Relaxed structures: R-3m KNdTe2(0001) on F-43m InP(111)B

6 cells of KNdTe2(0001) on 8 of InP(111)B, with [1-100] along [10-1]; the film is strained by +4.6% and +4.6% in the plane and −4.4% along its normal. The learned potential PET-MAD placed the film on the substrate, for up to three pairs of terminations. DFT then relaxed up to 6 Å on each side of the interface, with the rest of the substrate held and the rest of the film rigid, and the same atoms of each slab alone.

The interface (56 In, 18 K, 18 Nd, 56 P and 36 Te atoms), relaxed in r2SCAN+rVV10:
184
Lattice="8.3241 0 0 0 14.4177 0 0 0 60.48" pbc="T T F"
In 4.173 2.575 7.256
In 2.248 5.921 7.254
In 6.102 5.916 7.255
In 0.011 9.783 7.256
In 1.94 13.124 7.255
In 6.41 13.13 7.254
P 0.015 0.289 7.372
P 1.844 3.461 7.368
P 6.506 3.456 7.371
P 0.013 7.205 7.44
P 4.177 7.498 7.372
P 2.344 10.665 7.371
P 6.006 10.67 7.368
P 4.175 14.414 7.44
In 0.009 0.018 9.959
In 4.172 -0.001 10.05
In 2.071 3.595 9.957
In 6.266 3.595 9.959
In 0.01 7.208 10.05
In 4.171 7.227 9.959
In 2.104 10.803 9.959
In 6.234 10.804 9.957
P 2.083 1.206 10.847
P 6.259 1.204 10.848
P 0.007 4.796 10.848
P 4.169 4.805 10.829
P 2.097 8.413 10.848
P 6.245 8.415 10.847
P 0.007 12.014 10.829
P 4.169 12.005 10.848
In 2.081 1.202 13.388
In 6.243 1.202 13.388
In 0 4.806 13.388
In 4.162 4.806 13.388
In 2.081 8.41 13.388
In 6.243 8.41 13.388
In 0 12.015 13.388
In 4.162 12.015 13.388
P 0 2.403 14.237
P 4.162 2.403 14.237
P 2.081 6.007 14.237
P 6.243 6.007 14.237
P 0 9.612 14.237
P 4.162 9.612 14.237
P 2.081 13.216 14.237
P 6.243 13.216 14.237
In 0 2.403 16.786
In 4.162 2.403 16.786
In 2.081 6.007 16.786
In 6.243 6.007 16.786
In 0 9.612 16.786
In 4.162 9.612 16.786
In 2.081 13.216 16.786
In 6.243 13.216 16.786
P 0 0 17.636
P 4.162 0 17.636
P 2.081 3.604 17.636
P 6.243 3.604 17.636
P 0 7.209 17.636
P 4.162 7.209 17.636
P 2.081 10.813 17.636
P 6.243 10.813 17.636
In 0 0 20.184
In 4.162 0 20.184
In 2.081 3.604 20.184
In 6.243 3.604 20.184
In 0 7.209 20.184
In 4.162 7.209 20.184
In 2.081 10.813 20.184
In 6.243 10.813 20.184
P 2.081 1.202 21.034
P 6.243 1.202 21.034
P 0 4.806 21.034
P 4.162 4.806 21.034
P 2.081 8.41 21.034
P 6.243 8.41 21.034
P 0 12.015 21.034
P 4.162 12.015 21.034
In 2.081 1.202 23.583
In 6.243 1.202 23.583
In 0 4.806 23.583
In 4.162 4.806 23.583
In 2.081 8.41 23.583
In 6.243 8.41 23.583
In 0 12.015 23.583
In 4.162 12.015 23.583
P 8.319 2.405 24.381
P 2.082 6.01 24.365
P 6.242 6.008 24.361
P 4.161 9.612 24.39
P 2.079 13.214 24.364
P 6.244 13.212 24.361
P 4.163 2.4 24.63
P 0.006 9.611 24.592
In 8.271 2.303 26.905
In 2.163 6.061 26.881
In 6.15 6.063 26.875
In 4.141 9.534 26.915
In 1.969 13.298 26.884
In 6.343 13.295 26.878
In 0.053 9.597 27.23
In 4.149 2.359 27.325
P 1.917 3.681 27.885
P 8.323 7.036 27.913
P 6.119 10.896 27.918
P 4.158 14.238 27.892
P 8.312 0.029 27.973
P 6.349 3.715 27.961
P 4.154 7.221 27.956
P 2.219 10.935 27.958
In 0.002 4.748 29.411
In 4.165 12.094 29.424
K 6.359 8.411 30.041
K 8.187 12.169 30.095
K 3.809 4.894 30.161
Te 0.324 4.881 32.228
Te 4.51 12.031 32.235
Te 0.373 0.084 32.402
Te 4.527 2.44 32.354
Te 0.326 9.669 32.376
Te 4.485 7.259 32.49
Nd 5.95 0.146 33.945
Nd 1.799 2.378 33.962
Nd 5.816 4.809 34.03
Nd 1.738 7.345 34
Nd 1.657 12.101 34.014
Nd 5.933 9.613 34.064
Te 3.115 0.054 35.674
Te 7.277 2.457 35.674
Te 3.115 4.86 35.674
Te 7.277 7.263 35.674
Te 3.115 9.666 35.674
Te 7.277 12.069 35.674
K 0.338 0.055 37.884
K 4.5 2.458 37.884
K 0.338 4.861 37.884
K 4.5 7.264 37.884
K 0.338 9.667 37.884
K 4.5 12.07 37.884
Te 5.888 0.054 40.096
Te 1.726 2.457 40.096
Te 5.888 4.86 40.096
Te 1.726 7.263 40.096
Te 5.888 9.666 40.096
Te 1.726 12.069 40.096
Nd 3.115 0.056 41.762
Nd 7.277 2.459 41.762
Nd 3.115 4.862 41.762
Nd 7.277 7.265 41.762
Nd 3.115 9.668 41.762
Nd 7.277 12.07 41.762
Te 0.34 0.054 43.429
Te 4.502 2.457 43.429
Te 0.34 4.86 43.429
Te 4.502 7.263 43.429
Te 0.34 9.666 43.429
Te 4.502 12.069 43.429
K 5.887 0.055 45.64
K 1.725 2.458 45.64
K 5.887 4.861 45.64
K 1.725 7.264 45.64
K 5.887 9.667 45.64
K 1.725 12.07 45.64
Te 3.114 0.054 47.852
Te 7.276 2.457 47.852
Te 3.114 4.86 47.852
Te 7.276 7.263 47.852
Te 3.114 9.666 47.852
Te 7.276 12.069 47.852
Nd 0.375 0.052 49.54
Nd 0.375 4.858 49.54
Nd 0.375 9.664 49.54
Nd 4.469 2.454 49.599
Nd 4.469 7.26 49.599
Nd 4.469 12.066 49.599
Te 5.889 0.051 51.309
Te 1.736 2.457 51.268
Te 5.889 4.857 51.309
Te 1.736 7.262 51.268
Te 5.889 9.663 51.309
Te 1.736 12.068 51.268
K 7.307 2.451 53.149
K 7.307 7.257 53.149
K 7.307 12.063 53.149

The strained slab of R-3m KNdTe2(0001) alone (18 K, 18 Nd and 36 Te atoms), relaxed in r2SCAN+rVV10:
72
Lattice="8.3241 0 0 0 14.4177 0 0 0 35.84" pbc="T T F"
K 7.245 12.227 6.613
K 3.086 4.719 6.653
K 7.244 7.288 6.686
Te 0.344 0.092 8.515
Te 4.506 2.441 8.524
Te 0.312 4.867 8.492
Te 4.449 7.256 8.47
Te 0.322 9.701 8.47
Te 4.481 12.068 8.497
Nd 5.879 0.063 10.15
Nd 1.742 12.121 10.142
Nd 1.726 2.415 10.167
Nd 5.858 4.819 10.206
Nd 1.708 7.284 10.209
Nd 5.852 9.723 10.193
Te 3.099 0.063 11.856
Te 7.261 2.466 11.856
Te 3.099 4.869 11.856
Te 7.261 7.272 11.856
Te 3.099 9.675 11.856
Te 7.261 12.078 11.856
K 0.322 0.064 14.067
K 4.484 2.467 14.067
K 0.322 4.87 14.067
K 4.484 7.273 14.067
K 0.322 9.676 14.067
K 4.484 12.079 14.067
Te 5.873 0.063 16.279
Te 1.711 2.466 16.279
Te 5.873 4.869 16.279
Te 1.711 7.272 16.279
Te 5.873 9.675 16.279
Te 1.711 12.078 16.279
Nd 3.1 0.064 17.944
Nd 7.262 2.467 17.944
Nd 3.1 4.87 17.944
Nd 7.262 7.273 17.944
Nd 3.1 9.676 17.944
Nd 7.262 12.079 17.944
Te 0.325 0.063 19.612
Te 4.487 2.466 19.612
Te 0.325 4.869 19.612
Te 4.487 7.272 19.612
Te 0.325 9.675 19.612
Te 4.487 12.078 19.612
K 5.872 0.064 21.822
K 1.71 2.467 21.822
K 5.872 4.87 21.822
K 1.71 7.273 21.822
K 5.872 9.676 21.822
K 1.71 12.079 21.822
Te 3.098 0.063 24.034
Te 7.26 2.466 24.034
Te 3.098 4.869 24.034
Te 7.26 7.272 24.034
Te 3.098 9.675 24.034
Te 7.26 12.078 24.034
Nd 0.36 0.06 25.723
Nd 0.36 4.866 25.723
Nd 0.36 9.672 25.723
Nd 4.454 2.463 25.781
Nd 4.454 7.269 25.781
Nd 4.454 12.075 25.781
Te 1.721 2.465 27.45
Te 1.721 7.271 27.45
Te 1.721 12.077 27.45
Te 5.873 0.06 27.491
Te 5.873 4.866 27.491
Te 5.873 9.671 27.491
K 7.292 2.46 29.331
K 7.292 7.266 29.331
K 7.292 12.072 29.331

The interface (56 In, 18 K, 18 Nd, 56 P and 36 Te atoms), relaxed in r2SCAN+rVV10:
184
Lattice="8.3241 0 0 0 14.4177 0 0 0 64" pbc="T T F"
P 6.245 6.01 7.677
P 2.083 13.219 7.677
In 6.247 3.839 9.245
In 2.085 11.048 9.245
In 4.372 7.098 9.252
In 8.122 7.091 9.252
In 0.21 14.307 9.252
In 3.959 14.3 9.252
P 6.247 1.202 9.835
P 2.085 8.411 9.835
In 2.088 3.614 10.136
In 6.25 10.823 10.136
P 2.087 1.191 10.426
P 4.189 4.822 10.427
P 8.31 4.817 10.425
P 6.249 8.4 10.426
P 0.026 12.03 10.427
P 4.149 12.025 10.425
In 6.242 1.203 12.615
In 2.08 8.412 12.615
In 2.081 1.203 12.951
In 0.002 4.806 12.951
In 4.161 4.806 12.952
In 6.243 8.412 12.951
In 4.164 12.015 12.951
In 8.323 12.015 12.952
P 0 2.403 13.711
P 4.162 2.403 13.711
P 2.081 6.007 13.711
P 6.243 6.007 13.711
P 0 9.612 13.711
P 4.162 9.612 13.711
P 2.081 13.216 13.711
P 6.243 13.216 13.711
In 0 2.403 16.26
In 4.162 2.403 16.26
In 2.081 6.007 16.26
In 6.243 6.007 16.26
In 0 9.612 16.26
In 4.162 9.612 16.26
In 2.081 13.216 16.26
In 6.243 13.216 16.26
P 0 0 17.11
P 4.162 0 17.11
P 2.081 3.604 17.11
P 6.243 3.604 17.11
P 0 7.209 17.11
P 4.162 7.209 17.11
P 2.081 10.813 17.11
P 6.243 10.813 17.11
In 0 0 19.658
In 4.162 0 19.658
In 2.081 3.604 19.658
In 6.243 3.604 19.658
In 0 7.209 19.658
In 4.162 7.209 19.658
In 2.081 10.813 19.658
In 6.243 10.813 19.658
P 2.081 1.202 20.508
P 6.243 1.202 20.508
P 0 4.806 20.508
P 4.162 4.806 20.508
P 2.081 8.41 20.508
P 6.243 8.41 20.508
P 0 12.015 20.508
P 4.162 12.015 20.508
In 2.081 1.202 23.057
In 6.243 1.202 23.057
In 0 4.806 23.057
In 4.162 4.806 23.057
In 2.081 8.41 23.057
In 6.243 8.41 23.057
In 0 12.015 23.057
In 4.162 12.015 23.057
P 0 2.403 23.906
P 4.162 2.403 23.906
P 2.081 6.007 23.906
P 6.243 6.007 23.906
P 0 9.612 23.906
P 4.162 9.612 23.906
P 2.081 13.216 23.906
P 6.243 13.216 23.906
In 0.002 2.366 26.461
In 4.16 2.416 26.458
In 2.073 6.018 26.459
In 6.252 6.029 26.459
In 0.004 9.61 26.468
In 4.152 9.621 26.459
In 2.049 13.229 26.462
In 6.28 13.234 26.46
P 4.159 7.213 27.225
P 2.053 3.616 27.32
P 6.272 3.621 27.303
P 2.09 10.836 27.342
P 6.227 10.832 27.309
P 4.164 14.398 27.278
P 0.004 0.003 27.351
P 0.004 7.196 27.372
In 4.159 7.241 29.745
In 4.166 0.384 29.781
In 2.436 3.374 29.83
In 5.888 3.387 29.806
In 6.602 10.653 29.824
In 0.014 7.653 29.91
In 1.716 10.651 29.874
In 0.014 14.401 29.929
P 6.276 1.169 30.93
P 4.163 4.893 30.859
P 2.188 8.408 30.924
P 6.15 8.413 30.884
P 2.072 1.156 30.962
P 8.301 12.075 31.012
K 4.308 2.521 33.341
K 4.446 12.146 33.329
K 4.316 7.271 33.413
Te 5.748 0.11 35.444
Te 5.745 9.732 35.44
Te 1.616 12.131 35.427
Te 1.587 2.52 35.469
Te 5.752 4.909 35.461
Te 1.582 7.319 35.48
Nd 7.18 12.128 37.038
Nd 2.959 0.11 37.067
Nd 7.164 2.513 37.05
Nd 2.958 4.915 37.081
Nd 7.158 7.323 37.052
Nd 2.959 9.735 37.068
Te 0.205 0.113 38.754
Te 4.367 2.516 38.754
Te 0.205 4.919 38.754
Te 4.367 7.322 38.754
Te 0.205 9.725 38.754
Te 4.367 12.128 38.754
K 5.752 0.114 40.965
K 1.59 2.517 40.965
K 5.752 4.92 40.965
K 1.59 7.323 40.965
K 5.752 9.726 40.965
K 1.59 12.129 40.965
Te 2.978 0.113 43.177
Te 7.14 2.516 43.177
Te 2.978 4.919 43.177
Te 7.14 7.322 43.177
Te 2.978 9.725 43.177
Te 7.14 12.128 43.177
Nd 0.205 0.115 44.842
Nd 4.367 2.518 44.842
Nd 0.205 4.92 44.842
Nd 4.367 7.323 44.842
Nd 0.205 9.726 44.842
Nd 4.367 12.129 44.842
Te 5.754 0.113 46.51
Te 1.592 2.516 46.51
Te 5.754 4.919 46.51
Te 1.592 7.322 46.51
Te 5.754 9.725 46.51
Te 1.592 12.128 46.51
K 2.977 0.114 48.721
K 7.139 2.517 48.721
K 2.977 4.92 48.721
K 7.139 7.323 48.721
K 2.977 9.726 48.721
K 7.139 12.129 48.721
Te 0.204 0.113 50.932
Te 4.366 2.516 50.932
Te 0.204 4.919 50.932
Te 4.366 7.322 50.932
Te 0.204 9.725 50.932
Te 4.366 12.128 50.932
Nd 5.789 0.111 52.621
Nd 5.789 4.916 52.621
Nd 5.789 9.722 52.621
Nd 1.559 2.513 52.679
Nd 1.559 7.319 52.679
Nd 1.559 12.125 52.679
Te 7.15 2.515 54.348
Te 7.15 7.321 54.348
Te 7.15 12.127 54.348
Te 2.979 0.11 54.389
Te 2.979 4.916 54.389
Te 2.979 9.722 54.389
K 4.397 2.51 56.229
K 4.397 7.316 56.229
K 4.397 12.122 56.229
